Relaxed crystal structures

BaGdPd2P2 (P63/mmc), relaxed in r2SCAN:
{"group": "P6_3/mmc", "cell": {"a": 4.192, "c": 17.194}, "sites": [["Ba", "2a", 0, 0, 0], ["Gd", "2b", 0, 0, 0.25], ["Pd", "4f", "1/3", "2/3", 0.1409], ["P", "4f", "1/3", "2/3", 0.6371]]}

BaGdSb (I4/mmm), relaxed in r2SCAN:
{"group": "I4/mmm", "cell": {"a": 4.924, "c": 18.184}, "sites": [["Ba", "4e", 0, 0, 0.1766], ["Gd", "4c", 0, 0.5, 0], ["Sb", "4e", 0, 0, 0.3788]]}

BaGdSb (P4/nmm), relaxed in r2SCAN:
{"group": "P4/nmm", "origin": 1, "cell": {"a": 4.899, "c": 9.119}, "sites": [["Gd", "2a", 0, 0, 0], ["Ba", "2c", 0, 0.5, 0.3552], ["Sb", "2c", 0, 0.5, 0.7597]]}

BaYSb (I4/mmm), no spin, relaxed in r2SCAN:
{"group": "I4/mmm", "cell": {"a": 4.919, "c": 18.038}, "sites": [["Ba", "4e", 0, 0, 0.1756], ["Y", "4c", 0, 0.5, 0], ["Sb", "4e", 0, 0, 0.3818]]}

BaGdZn2Ge2 (P63/mmc), relaxed in r2SCAN:
{"group": "P6_3/mmc", "cell": {"a": 4.282, "c": 18.123}, "sites": [["Ba", "2a", 0, 0, 0], ["Gd", "2b", 0, 0, 0.25], ["Zn", "4f", "1/3", "2/3", 0.1521], ["Ge", "4f", "1/3", "2/3", 0.6343]]}

BaGdZn2Ge2 (P-3m1), relaxed in r2SCAN:
{"group": "P-3m1", "cell": {"a": 4.272, "c": 9.07}, "sites": [["Gd", "1a", 0, 0, 0], ["Ba", "1b", 0, 0, 0.5], ["Ge", "2d", "1/3", "2/3", 0.2189], ["Zn", "2d", "1/3", "2/3", 0.7837]]}

BaCaZn2Ge2 (P-3m1), no spin, relaxed in r2SCAN:
{"group": "P-3m1", "cell": {"a": 4.35, "c": 8.919}, "sites": [["Ca", "1a", 0, 0, 0], ["Ba", "1b", 0, 0, 0.5], ["Ge", "2d", "1/3", "2/3", 0.2279], ["Zn", "2d", "1/3", "2/3", 0.7833]]}
